Relaxed surfaces of CuZn2GaSe4 (I-42m)

Miller indices refer to the conventional cell with roughly a = 5.7 Å, c = 11.4 Å. A slab's termination, or an adsorbate's site, needn't be the most stable one. Unless it was free, the lattice is the bulk crystal's, which may come from another functional.

A (001) slab (2 Cu, 2 Ga, 8 Se and 4 Zn atoms), relaxed in r2SCAN:
16
Lattice="5.6391 0 0 0 5.6391 0 0 0 25.3432" pbc="T T F"
Zn 0 2.82 8.336
Se 4.001 1.281 8.416
Se 1.638 4.358 8.416
Cu 0 0 9.736
Ga 2.82 2.82 9.903
Se 1.364 1.402 11.242
Se 4.275 4.237 11.242
Zn 2.82 0 12.635
Zn 0 2.82 12.708
Se 4.183 1.418 14.101
Se 1.456 4.222 14.101
Ga 0 0 15.44
Cu 2.82 2.82 15.607
Se 1.181 1.539 16.927
Se 4.458 4.1 16.927
Zn 2.82 0 17.007

A (001) slab with CO added as an adsorbate (1 C, 4 Cu, 4 Ga, 1 O, 16 Se and 8 Zn atoms), relaxed in r2SCAN with the first 18 atoms held:
34
Lattice="5.6391 5.6391 0 -5.6391 5.6391 0 0 0 25.3432" pbc="T T F"
Zn 0 2.82 7.086
Zn 0 8.459 7.086
Se -4.001 4.358 7.166
Se 1.638 4.358 7.166
Se -1.638 6.92 7.166
Se 4.001 6.92 7.166
Cu 0 0 8.486
Cu 0 5.639 8.486
Ga -2.82 2.82 8.653
Ga 2.82 2.82 8.653
Se 1.364 1.402 9.992
Se -1.364 4.237 9.992
Se 1.364 7.041 9.992
Se -1.364 9.876 9.992
Zn -2.82 5.639 11.385
Zn 2.82 5.639 11.385
Zn 0 2.82 11.458
Zn 0 8.459 11.458
Se 1.458 4.216 12.838
Se 4.161 7.079 12.838
Se -4.214 4.257 12.866
Se -1.46 7.063 12.859
Ga 0.04 5.674 14.178
Ga 5.554 5.655 14.206
Cu -2.819 2.876 14.327
Cu 2.815 2.857 14.384
Se 1.334 7.087 15.645
Se 1.18 1.525 15.677
Se -1.152 4.11 15.651
Zn -2.831 5.607 15.681
Se -1.12 9.678 15.677
Zn 2.552 5.156 16.037
C 1.523 4.218 17.701
O 1.121 3.998 18.73

A (001) slab (4 Cu, 4 Ga, 16 Se and 8 Zn atoms), relaxed in r2SCAN with the first 18 atoms held:
32
Lattice="5.6391 5.6391 0 -5.6391 5.6391 0 0 0 25.3432" pbc="T T F"
Zn 0 2.82 7.086
Zn 0 8.459 7.086
Se -4.001 4.358 7.166
Se 1.638 4.358 7.166
Se -1.638 6.92 7.166
Se 4.001 6.92 7.166
Cu 0 0 8.486
Cu 0 5.639 8.486
Ga -2.82 2.82 8.653
Ga 2.82 2.82 8.653
Se 1.364 1.402 9.992
Se -1.364 4.237 9.992
Se 1.364 7.041 9.992
Se -1.364 9.876 9.992
Zn -2.82 5.639 11.385
Zn 2.82 5.639 11.385
Zn 0 2.82 11.458
Zn 0 8.459 11.458
Se -1.452 7.05 12.848
Se 4.189 7.049 12.85
Se -4.176 4.216 12.851
Se 1.461 4.217 12.851
Ga 0.006 5.632 14.191
Ga 0.006 11.267 14.192
Cu -2.82 8.431 14.356
Cu 2.819 8.432 14.358
Se 1.17 1.542 15.678
Se -1.194 4.103 15.669
Se 1.166 7.183 15.679
Se -1.197 9.743 15.671
Zn -2.813 5.663 15.754
Zn 2.825 5.667 15.753
